Relaxed structures from a DFT study of these cases:
- a regular Si-Si bond with added F near the interface of SiO2 on Si(001)
- a regular Si-Si bond near the interface of SiO2 on Si(001)

They can include metastable forms and reference structures, such as a clean host or a free molecule. Learned potentials proposed many of the starting structures, and made any amorphous part.

A periodic cell (FH6O86Si166, charge +1), relaxed in HSE06:
259
Lattice="12.1738 0 0 0 12.1738 0 -0.3008 0.1299 29.8115" pbc="T T T"
O 0.954 8.326 0.02
O 5.961 6.069 0.116
Si 9.355 11.256 0.119
O 3.8 1.369 0.243
Si 2.448 8.95 0.402
O 10.414 10.103 0.498
Si 2.248 0.918 0.552
Si 4.471 5.551 0.631
Si 11.714 7.679 0.637
Si 7.112 10.562 0.635
Si 5.28 1.909 0.701
Si 7.447 6.615 0.671
Si 11.889 3.905 0.751
Si 9.543 3.287 0.912
O 9.856 0.311 1.026
Si 2.309 10.976 1.688
Si 3.5 7.337 1.817
Si 6.098 0.068 1.927
Si 7.185 8.581 1.93
Si 10.897 9.43 1.93
Si 1.099 2.43 1.959
Si 8.397 4.971 2.045
Si 12.085 5.869 1.989
Si 4.804 3.732 2.059
Si 9.64 1.395 2.229
Si 4.158 11.554 3.147
Si 5.3 8.01 3.229
Si 0.505 10.412 3.17
Si 2.905 3.14 3.311
Si 1.75 6.641 3.255
Si 9.021 9.074 3.321
Si 7.782 0.679 3.435
Si 6.618 4.284 3.402
Si 10.232 5.557 3.388
Si 11.566 1.776 3.451
Si 1.112 8.545 4.543
Si 3.526 1.218 4.554
Si 5.958 6.181 4.622
Si 4.731 9.796 4.626
Si 8.41 10.935 4.646
Si 10.856 3.676 4.682
Si 2.348 4.918 4.712
Si 12.108 12.104 4.723
Si 7.17 2.478 4.773
Si 9.638 7.34 4.765
Si 1.764 0.609 6.014
Si 5.306 1.83 6.015
Si 9.034 3.066 6.048
Si 0.502 4.304 6.027
Si 4.177 5.532 6.03
Si 7.76 6.746 6.029
Si 11.513 7.971 6.021
Si 2.912 9.155 5.971
Si 6.574 10.356 6.003
Si 10.23 11.512 6.006
Si 9.593 1.174 7.317
Si 1.116 2.464 7.353
Si 4.739 3.676 7.366
Si 8.359 4.9 7.359
Si -0.075 6.127 7.379
Si 3.555 7.355 7.374
Si 7.191 8.555 7.407
Si 10.868 9.754 7.42
Si 2.341 10.967 7.376
Si 5.954 12.182 7.361
Si 11.427 1.77 8.627
Si 7.784 0.615 8.714
Si 2.933 3.067 8.741
Si 6.559 4.27 8.744
Si 10.198 5.572 8.665
Si 4.152 11.567 8.741
Si 1.741 6.744 8.75
Si 5.377 7.941 8.765
Si 9.035 9.14 8.769
Si 0.519 10.412 8.758
Si 10.466 3.553 9.788
Si -0.103 0.07 10.122
Si 3.532 1.235 10.086
Si 7.125 2.422 10.078
Si 2.482 4.945 10.093
Si 6.016 6.108 10.125
Si 9.641 7.308 10.143
Si 1.133 8.572 10.091
Si 4.783 9.77 10.113
Si 8.422 10.993 10.092
F 11.802 3.794 10.906
Si 8.909 3.06 11.449
Si 11.5 7.937 11.447
Si 2.956 9.153 11.446
Si 10.242 11.624 11.448
Si 1.733 0.68 11.483
Si 5.336 1.831 11.453
Si 4.239 5.527 11.55
Si 7.827 6.691 11.51
Si 6.605 10.402 11.457
Si 1.007 4.422 11.793
Si 6.006 0.056 12.827
Si 9.695 1.308 12.801
Si 7.199 8.563 12.783
Si 10.844 9.774 12.761
Si 2.341 10.979 12.768
Si 4.839 3.644 12.864
Si 8.46 4.874 12.905
Si 0.021 6.199 12.897
Si 3.558 7.377 12.867
Si 1.32 2.454 13.019
Si 9.005 9.206 14.106
Si 0.514 10.332 14.084
Si 4.156 11.567 14.134
Si 7.845 0.764 14.153
Si 11.517 1.93 14.206
Si 10.383 5.498 14.185
Si 5.399 7.998 14.175
Si 6.61 4.23 14.291
Si 1.802 6.75 14.32
Si 3.155 3.016 14.384
Si 9.738 7.408 15.413
Si 8.393 11.078 15.417
Si -0.077 12.164 15.404
Si 5.996 6.174 15.489
Si 2.544 4.913 15.646
Si 1.08 8.591 15.593
Si 4.794 9.804 15.553
Si 3.652 1.091 15.671
Si 10.954 3.718 15.651
Si 7.173 2.391 15.758
Si 7.967 6.6 16.643
Si 10.3 11.45 16.706
Si 1.796 0.125 16.809
Si 2.862 9.391 16.844
Si 6.477 10.934 16.772
Si 8.911 3.56 16.889
Si 11.261 8.469 16.88
Si 5.584 1.036 17.035
Si 0.709 4.341 16.952
Si 4.347 5.594 17.041
O 8.315 5.07 17.098
O 10.743 9.966 17.225
O 2.357 10.858 17.342
O 0.399 5.797 17.601
H 4.839 4.366 17.732
H 10.055 0.16 17.875
O 7.875 7.629 17.898
O 1.243 0.801 18.176
O 1.075 3.377 18.211
O 3.109 8.444 18.165
O 6.93 10.156 18.151
O 9.241 3.115 18.425
O 11.33 7.849 18.382
Si 4.18 7.324 18.669
Si 11.706 6.358 18.845
Si 7.068 8.683 18.811
O 10.377 5.468 18.984
O 5.575 8.09 18.96
Si 1.594 2.101 19.055
Si 4.618 1.326 19.233
O 3.207 2.167 19.227
Si 9.681 4.152 19.603
O 4.329 12.007 19.825
O 3.745 6.734 20.135
O 5.624 2.121 20.215
O 0.412 6.354 20.173
O 7.871 8.828 20.196
O 8.414 4.64 20.442
O 0.795 1.976 20.452
O 10.78 3.413 20.484
H 2.133 11.009 20.615
O 6.088 5.724 20.802
O 10.593 0.878 21.136
O 7.998 1.455 21.087
H 2.416 7.968 21.099
O 8.738 11.144 21.14
Si 3.466 11.383 21.08
Si 11.544 2.196 21.187
Si 4.723 6.355 21.396
Si 6.559 2.023 21.532
Si 7.282 4.922 21.534
Si 8.134 9.7 21.535
Si 9.12 0.441 21.66
Si 0.537 6.967 21.66
O 1.708 8.069 21.74
O 4.207 10.089 21.7
O 6.741 3.515 22.119
O 11.32 7.667 22.056
O 3.364 0.349 22.224
O 5.07 7.694 22.213
O 4.011 5.232 22.304
O 6.723 9.817 22.296
O 9.188 9.024 22.528
O 0.79 5.7 22.629
Si 5.245 9.253 22.598
O 5.868 1.083 22.664
O 11.778 2.651 22.717
O 7.784 5.829 22.774
Si 4.341 1.142 23.23
O 3.899 2.687 23.175
O 9.968 4.562 23.209
Si 10.388 8.235 23.23
O 9.04 0.544 23.273
Si 3.877 4.236 23.572
Si 11.008 3.51 23.853
Si 8.96 5.641 23.869
O 9.745 7.027 24.101
Si 1.081 5.319 24.161
O 11.274 9.148 24.233
O 5.005 9.422 24.196
O 2.459 4.515 24.271
O 11.298 0.232 24.477
Si 9.854 0.937 24.601
O 4.241 0.466 24.703
O -0.081 4.333 24.718
O 5.042 4.525 24.663
O 10.116 2.521 24.76
O 1.147 6.674 25.02
O 1.696 11.996 24.977
O 4.796 7.056 25.159
O 8.396 5.107 25.275
Si 5.433 8.506 25.466
O 7.057 8.493 25.627
Si 0.22 12.15 25.619
Si 11.177 9.371 25.842
Si 3.082 12.281 25.775
O 9.06 0.453 25.898
Si 4.94 5.612 25.857
O 9.588 9.413 26.117
O -0.247 10.742 26.306
Si 1.122 7.373 26.47
O 2.259 8.521 26.509
O 0.309 1.304 26.584
O 11.868 8.129 26.634
Si 8.072 9.264 26.632
Si 7.746 5.067 26.744
O 6.276 5.727 26.743
O 3.302 11.009 26.74
O 2.902 1.392 26.753
O 3.678 5.218 26.765
O 7.464 10.753 26.824
O 4.81 8.986 26.885
O 7.456 3.55 27.198
Si 8.279 12.099 27.186
Si 3.314 9.483 27.258
Si 1.547 1.924 27.468
O 1.736 3.544 27.626
O 1.389 6.2 27.573
O 7.271 1.035 27.764
Si 2.472 4.997 27.802
O 8.717 5.874 27.765
O 8.161 8.473 28.038
Si 7.274 2.512 28.41
O 9.317 11.736 28.372
Si 8.725 7.149 28.791
O 3.003 9.388 28.849
O 1.259 1.218 28.901
O 5.88 2.59 29.248
H -0.186 4.267 29.154
H 6.021 10.475 29.208
O 3.149 5.16 29.268
O 10.248 7.416 29.339
O 8.535 2.805 29.371

A periodic cell (FH6O86Si166, charge -1), relaxed in HSE06:
259
Lattice="12.1738 0 0 0 12.1738 0 -0.3008 0.1299 29.8115" pbc="T T T"
O 0.968 8.335 0.024
O 5.98 6.085 0.122
Si 9.373 11.268 0.131
O 3.819 1.385 0.241
Si 2.461 8.959 0.42
O 10.436 10.121 0.508
Si 2.269 0.929 0.571
Si 4.492 5.565 0.65
Si 5.298 1.923 0.717
Si 7.464 6.629 0.695
Si 11.728 7.69 0.655
Si 7.132 10.579 0.652
Si 11.911 3.918 0.767
Si 9.565 3.303 0.927
O 9.877 0.343 1.005
Si 2.328 10.987 1.704
Si 3.52 7.351 1.834
Si 6.121 0.086 1.944
Si 7.209 8.6 1.949
Si 10.916 9.444 1.944
Si 1.122 2.441 1.974
Si 12.104 5.882 2.005
Si 4.824 3.745 2.076
Si 8.416 4.982 2.059
Si 9.667 1.406 2.234
Si 5.325 8.024 3.248
Si 0.522 10.422 3.185
Si 4.181 11.57 3.16
Si 2.926 3.152 3.331
Si 1.771 6.652 3.274
Si 9.045 9.095 3.344
Si 7.814 0.692 3.446
Si 6.642 4.293 3.421
Si 10.25 5.565 3.405
Si 11.586 1.786 3.465
Si 3.55 1.228 4.572
Si 5.987 6.193 4.641
Si 1.13 8.556 4.56
Si 4.755 9.816 4.639
Si 10.877 3.685 4.703
Si 2.368 4.929 4.734
Si 8.445 10.961 4.676
Si -0.047 12.113 4.739
Si 7.21 2.488 4.79
Si 9.655 7.351 4.776
Si 1.78 0.625 6.026
Si 5.341 1.841 6.021
Si 4.209 5.538 6.045
Si 11.526 7.973 6.033
Si 2.934 9.176 5.981
Si 6.598 10.375 6.019
Si 9.063 3.076 6.083
Si 0.523 4.311 6.051
Si 7.792 6.746 6.058
Si 10.256 11.557 6.051
Si 9.666 1.227 7.394
Si 1.14 2.465 7.373
Si 4.781 3.679 7.375
Si 8.42 4.915 7.403
Si -0.069 6.138 7.403
Si 3.575 7.373 7.372
Si 7.206 8.567 7.415
Si 10.879 9.76 7.423
Si 2.352 10.979 7.393
Si 5.982 12.199 7.382
Si 7.817 0.647 8.729
Si 2.968 3.104 8.743
Si 10.243 5.553 8.736
Si 1.765 6.763 8.741
Si 11.468 1.875 8.751
Si 6.6 4.276 8.752
Si 5.392 7.942 8.771
Si 9.04 9.159 8.777
Si 0.52 10.403 8.768
Si 4.175 11.577 8.754
Si -0.09 0.053 10.122
Si 3.56 1.242 10.095
Si 7.217 2.46 10.113
Si 10.822 3.733 10.09
Si 2.418 4.968 10.098
Si 6.004 6.098 10.132
Si 9.645 7.327 10.138
Si 1.117 8.561 10.096
Si 4.781 9.765 10.117
Si 8.426 11.009 10.1
F 1.081 2.627 10.274
Si 5.384 1.837 11.441
Si 0.614 4.144 11.362
Si 2.949 9.127 11.444
Si 1.738 0.661 11.502
Si 9.031 3.113 11.464
Si 4.194 5.514 11.522
Si 7.828 6.682 11.504
Si 11.492 7.903 11.471
Si 6.605 10.398 11.458
Si 10.252 11.618 11.456
Si -0.005 6.019 12.74
Si 9.686 1.306 12.812
Si 4.796 3.634 12.842
Si 7.188 8.55 12.779
Si 10.833 9.757 12.76
Si 2.334 10.95 12.76
Si 5.997 12.224 12.827
Si 8.441 4.868 12.924
Si 3.531 7.345 12.857
Si 1.195 2.475 12.964
Si 8.992 9.192 14.109
Si 0.503 10.312 14.082
Si 4.139 11.547 14.122
Si 7.834 0.749 14.151
Si 11.488 1.894 14.235
Si 10.379 5.511 14.154
Si 1.713 6.683 14.222
Si 5.373 7.984 14.157
Si 3.061 3.012 14.317
Si 6.567 4.225 14.271
Si 9.722 7.388 15.413
Si 8.374 11.064 15.423
Si -0.105 12.134 15.418
Si 5.973 6.166 15.478
Si 1.052 8.531 15.547
Si 4.777 9.785 15.541
Si 3.598 1.09 15.628
Si 10.914 3.719 15.631
Si 2.504 4.905 15.598
Si 7.147 2.391 15.738
Si 7.943 6.591 16.633
Si 10.282 11.415 16.717
Si 1.776 0.09 16.796
Si 2.832 9.347 16.804
Si 6.446 10.924 16.761
Si 8.881 3.563 16.875
Si 0.684 4.313 16.915
Si 11.249 8.446 16.867
Si 5.542 1.033 16.991
Si 4.306 5.581 17.006
O 8.279 5.068 17.13
O 10.72 9.932 17.25
O 2.324 10.811 17.314
O 0.403 5.757 17.615
H 4.794 4.361 17.716
H 10.036 0.12 17.891
O 7.844 7.627 17.893
O 1.271 0.747 18.201
O 1.055 3.33 18.17
O 3.085 8.425 18.153
O 6.888 10.159 18.161
O 9.21 3.107 18.42
O 11.341 7.827 18.38
Si 4.157 7.303 18.642
Si 11.701 6.335 18.832
Si 7.035 8.679 18.797
Si 1.589 2.08 19.031
O 10.362 5.462 18.988
O 5.548 8.074 18.97
Si 4.608 1.327 19.196
O 3.198 2.173 19.239
Si 9.659 4.144 19.584
O 4.323 12.014 19.822
O 3.726 6.723 20.126
O 5.625 2.111 20.191
O 0.392 6.324 20.178
O 7.843 8.825 20.189
O 0.782 1.976 20.436
O 8.405 4.635 20.449
O 10.75 3.401 20.48
H 2.129 11.004 20.614
O 6.081 5.733 20.805
O 10.589 0.869 21.142
O 7.997 1.46 21.099
H 2.403 7.941 21.057
O 8.72 11.144 21.137
Si 3.461 11.393 21.068
Si 11.535 2.194 21.169
Si 4.708 6.361 21.381
Si 6.545 2.021 21.512
Si 7.269 4.919 21.53
Si 8.121 9.694 21.519
Si 0.533 6.955 21.648
Si 9.114 0.437 21.659
O 1.711 8.051 21.714
O 4.208 10.109 21.708
O 6.716 3.513 22.109
O 11.326 7.668 22.061
O 3.346 0.355 22.22
O 5.049 7.699 22.207
O 4.008 5.238 22.304
O 6.723 9.807 22.306
O 9.19 9.025 22.507
O 5.856 1.082 22.648
O 0.789 5.7 22.635
Si 5.237 9.255 22.595
O 11.774 2.655 22.702
O 7.771 5.815 22.782
Si 4.332 1.143 23.218
O 3.895 2.69 23.179
O 9.972 4.573 23.208
Si 10.384 8.238 23.221
O 9.042 0.527 23.275
Si 3.879 4.241 23.569
Si 11.009 3.511 23.839
Si 8.955 5.643 23.868
O 9.731 7.036 24.093
Si 1.082 5.317 24.164
O 11.265 9.153 24.231
O 5.001 9.422 24.196
O 2.462 4.518 24.274
O 11.306 0.244 24.482
Si 9.855 0.937 24.599
O 4.24 0.466 24.694
O 10.11 2.523 24.743
O -0.079 4.324 24.714
O 5.044 4.528 24.661
O 1.145 6.67 25.026
O 1.697 12 24.979
O 4.804 7.059 25.157
O 8.406 5.112 25.282
Si 5.436 8.511 25.466
O 7.058 8.505 25.631
Si 0.224 12.157 25.627
Si 11.176 9.374 25.841
Si 3.086 12.283 25.773
O 9.071 0.456 25.902
Si 4.947 5.615 25.857
O 9.589 9.417 26.119
O -0.244 10.745 26.302
Si 1.127 7.374 26.476
O 2.263 8.523 26.508
O 0.322 1.307 26.594
O 11.872 8.132 26.629
Si 8.074 9.272 26.642
O 2.911 1.394 26.748
O 6.284 5.732 26.739
O 3.306 11.008 26.732
Si 7.757 5.077 26.754
O 3.684 5.224 26.763
O 7.47 10.765 26.824
O 4.811 8.988 26.885
O 7.467 3.561 27.205
Si 8.293 12.106 27.196
Si 3.316 9.486 27.265
Si 1.563 1.925 27.482
O 1.756 3.547 27.631
O 1.398 6.201 27.576
O 7.293 1.05 27.768
Si 2.488 5.003 27.815
O 8.723 5.894 27.767
O 8.166 8.481 28.042
Si 7.294 2.526 28.426
O 9.332 11.731 28.372
Si 8.736 7.162 28.811
O 3.006 9.394 28.849
O 1.282 1.216 28.908
H -0.169 4.28 29.167
H 6.051 10.495 29.217
O 5.897 2.599 29.254
O 3.173 5.175 29.271
O 10.262 7.434 29.341
O 8.559 2.825 29.373

A periodic cell (FH6O86Si166, charge -1), relaxed in HSE06:
259
Lattice="12.1738 0 0 0 12.1738 0 -0.3008 0.1299 29.8115" pbc="T T T"
O 0.969 8.332 0.027
O 5.983 6.082 0.121
Si 9.366 11.259 0.128
O 3.823 1.382 0.237
Si 2.463 8.955 0.422
O 10.435 10.119 0.512
Si 2.273 0.926 0.567
Si 4.495 5.561 0.648
Si 7.125 10.57 0.65
Si 5.302 1.917 0.715
Si 7.466 6.626 0.697
Si 11.728 7.688 0.658
Si 11.914 3.914 0.767
Si 9.568 3.299 0.926
O 9.859 0.34 0.998
Si 2.33 10.985 1.701
Si 3.523 7.344 1.835
Si 6.121 0.079 1.944
Si 10.915 9.442 1.948
Si 1.125 2.436 1.972
Si 12.105 5.878 2.006
Si 7.206 8.596 1.951
Si 4.832 3.74 2.073
Si 8.42 4.978 2.059
Si 9.663 1.4 2.232
Si 0.527 10.421 3.183
Si 4.18 11.563 3.16
Si 2.933 3.147 3.323
Si 1.772 6.646 3.274
Si 5.327 8.013 3.253
Si 9.042 9.093 3.345
Si 7.811 0.687 3.449
Si 6.648 4.287 3.422
Si 10.253 5.561 3.408
Si 11.585 1.775 3.457
Si 3.551 1.227 4.569
Si 5.995 6.182 4.649
Si 1.136 8.556 4.554
Si 4.752 9.809 4.638
Si 10.877 3.671 4.696
Si 2.377 4.918 4.729
Si 8.446 10.96 4.682
Si -0.044 12.11 4.739
Si 7.211 2.482 4.796
Si 9.649 7.349 4.775
Si 1.786 0.621 6.026
Si 5.337 1.837 6.025
Si 0.524 4.306 6.035
Si 4.208 5.539 6.048
Si 11.527 7.977 6.014
Si 2.94 9.154 5.985
Si 6.594 10.369 6.017
Si 9.063 3.08 6.087
Si 7.799 6.731 6.069
Si 10.263 11.55 6.059
Si 9.667 1.228 7.395
Si 1.139 2.463 7.377
Si 4.778 3.677 7.382
Si 8.443 4.911 7.427
Si -0.071 6.137 7.36
Si 3.559 7.352 7.392
Si 7.204 8.563 7.41
Si 10.886 9.753 7.431
Si 2.363 10.973 7.378
Si 5.987 12.197 7.383
Si 7.821 0.647 8.735
Si 11.485 1.849 8.745
Si 2.967 3.07 8.741
Si 6.602 4.277 8.75
Si 4.176 11.568 8.75
Si 10.292 5.534 8.768
Si 1.736 6.72 8.761
Si 5.39 7.937 8.763
Si 9.031 9.158 8.773
Si 0.542 10.411 8.76
Si -0.076 0.057 10.118
Si 3.556 1.236 10.091
Si 7.22 2.464 10.111
Si 10.877 3.666 10.105
Si 2.394 4.882 10.111
F -0.084 6.116 10.114
Si 5.984 6.092 10.13
Si 9.605 7.325 10.134
Si 1.144 8.579 10.087
Si 4.796 9.764 10.116
Si 8.439 11.011 10.099
Si 5.384 1.843 11.441
Si 11.491 7.896 11.428
Si 2.96 9.147 11.44
Si 1.743 0.661 11.487
Si 9.05 3.09 11.463
Si 0.559 4.29 11.46
Si 4.177 5.484 11.515
Si 7.801 6.686 11.504
Si 6.617 10.4 11.457
Si 10.261 11.625 11.461
Si 10.836 9.748 12.743
Si 9.677 1.296 12.822
Si 4.807 3.634 12.849
Si -0.03 6.098 12.84
Si 3.524 7.34 12.844
Si 7.182 8.551 12.785
Si 2.331 10.96 12.765
Si 5.995 12.225 12.822
Si 1.185 2.493 12.881
Si 8.45 4.866 12.909
Si 8.994 9.203 14.101
Si 0.491 10.323 14.076
Si 4.138 11.557 14.122
Si 7.827 0.744 14.158
Si 11.502 1.895 14.204
Si 10.355 5.506 14.195
Si 5.364 7.979 14.153
Si 3.046 3.006 14.282
Si 6.582 4.22 14.27
Si 1.739 6.695 14.262
Si 9.712 7.406 15.422
Si 8.367 11.06 15.426
Si -0.101 12.145 15.412
Si 5.976 6.162 15.474
Si 4.767 9.785 15.534
Si 3.59 1.1 15.621
Si 10.921 3.699 15.633
Si 2.51 4.888 15.602
Si 1.052 8.553 15.552
Si 7.146 2.389 15.742
Si 7.941 6.591 16.636
Si 10.28 11.428 16.71
Si 1.775 0.098 16.797
Si 2.83 9.359 16.81
Si 6.437 10.923 16.758
Si 8.886 3.553 16.877
Si 0.684 4.313 16.919
Si 11.248 8.459 16.87
Si 5.534 1.037 16.989
Si 4.314 5.568 17.007
O 8.295 5.066 17.116
O 10.729 9.95 17.252
O 2.332 10.825 17.324
O 0.396 5.761 17.606
H 4.813 4.359 17.726
H 10.034 0.137 17.882
O 7.834 7.616 17.905
O 3.081 8.422 18.148
O 1.266 0.759 18.198
O 1.054 3.342 18.183
O 6.874 10.152 18.157
O 9.21 3.109 18.425
O 11.341 7.834 18.379
Si 4.15 7.298 18.639
Si 11.7 6.34 18.829
Si 7.025 8.675 18.799
Si 1.587 2.086 19.037
O 10.363 5.467 18.991
O 5.538 8.071 18.972
Si 4.606 1.328 19.196
O 3.197 2.175 19.243
Si 9.66 4.148 19.588
O 4.322 12.015 19.822
O 3.72 6.715 20.122
O 5.625 2.111 20.189
O 0.396 6.328 20.172
O 7.835 8.828 20.188
O 0.781 1.976 20.441
O 10.75 3.404 20.483
O 8.405 4.64 20.451
H 2.128 11.005 20.613
O 6.078 5.732 20.805
O 10.588 0.87 21.142
O 7.997 1.462 21.099
H 2.404 7.944 21.06
O 8.716 11.145 21.139
Si 3.46 11.393 21.068
Si 11.533 2.195 21.171
Si 4.703 6.359 21.379
Si 6.544 2.022 21.511
Si 7.267 4.921 21.53
Si 8.118 9.695 21.52
Si 0.532 6.955 21.645
Si 9.112 0.438 21.66
O 1.708 8.054 21.714
O 4.206 10.108 21.706
O 6.715 3.513 22.108
O 11.323 7.664 22.056
O 3.345 0.354 22.221
O 5.042 7.698 22.204
O 4.005 5.235 22.303
O 6.72 9.805 22.309
O 9.188 9.024 22.503
O 5.855 1.082 22.646
O 0.79 5.7 22.631
Si 5.234 9.253 22.594
O 11.772 2.655 22.704
O 7.767 5.816 22.784
Si 4.332 1.141 23.218
O 3.894 2.688 23.179
O 9.967 4.571 23.207
Si 10.383 8.237 23.218
O 9.042 0.528 23.276
Si 3.877 4.239 23.569
Si 11.006 3.511 23.84
Si 8.953 5.643 23.868
O 9.731 7.035 24.091
Si 1.081 5.318 24.161
O 11.265 9.151 24.226
O 4.997 9.419 24.195
O 2.46 4.516 24.272
O 11.309 0.245 24.477
Si 9.858 0.936 24.599
O 4.242 0.463 24.693
O 10.11 2.523 24.746
O -0.081 4.328 24.712
O 5.043 4.526 24.66
O 1.147 6.67 25.023
O 1.699 11.996 24.978
O 4.803 7.055 25.156
O 8.406 5.112 25.282
Si 5.435 8.508 25.465
O 7.057 8.501 25.629
Si 0.226 12.155 25.624
Si 11.176 9.371 25.836
Si 3.088 12.28 25.773
O 9.077 0.45 25.902
Si 4.947 5.612 25.856
O 9.588 9.413 26.113
O -0.246 10.743 26.297
Si 1.127 7.373 26.474
O 2.263 8.523 26.507
O 0.323 1.305 26.591
O 11.873 8.13 26.625
Si 8.074 9.269 26.639
O 2.912 1.393 26.745
O 6.284 5.73 26.738
O 3.308 11.007 26.734
Si 7.757 5.076 26.755
O 3.684 5.221 26.761
O 7.469 10.761 26.817
O 4.811 8.985 26.884
O 7.468 3.558 27.203
Si 8.295 12.1 27.194
Si 3.317 9.483 27.266
Si 1.565 1.924 27.48
O 1.756 3.545 27.629
O 1.399 6.2 27.574
O 7.299 1.047 27.766
Si 2.489 5.001 27.815
O 8.723 5.892 27.768
O 8.167 8.479 28.04
Si 7.299 2.522 28.424
O 9.33 11.717 28.369
Si 8.736 7.16 28.812
O 3.007 9.389 28.85
O 1.284 1.213 28.905
H -0.167 4.276 29.167
H 6.042 10.488 29.215
O 5.902 2.592 29.253
O 3.175 5.172 29.27
O 10.263 7.434 29.343
O 8.564 2.826 29.369
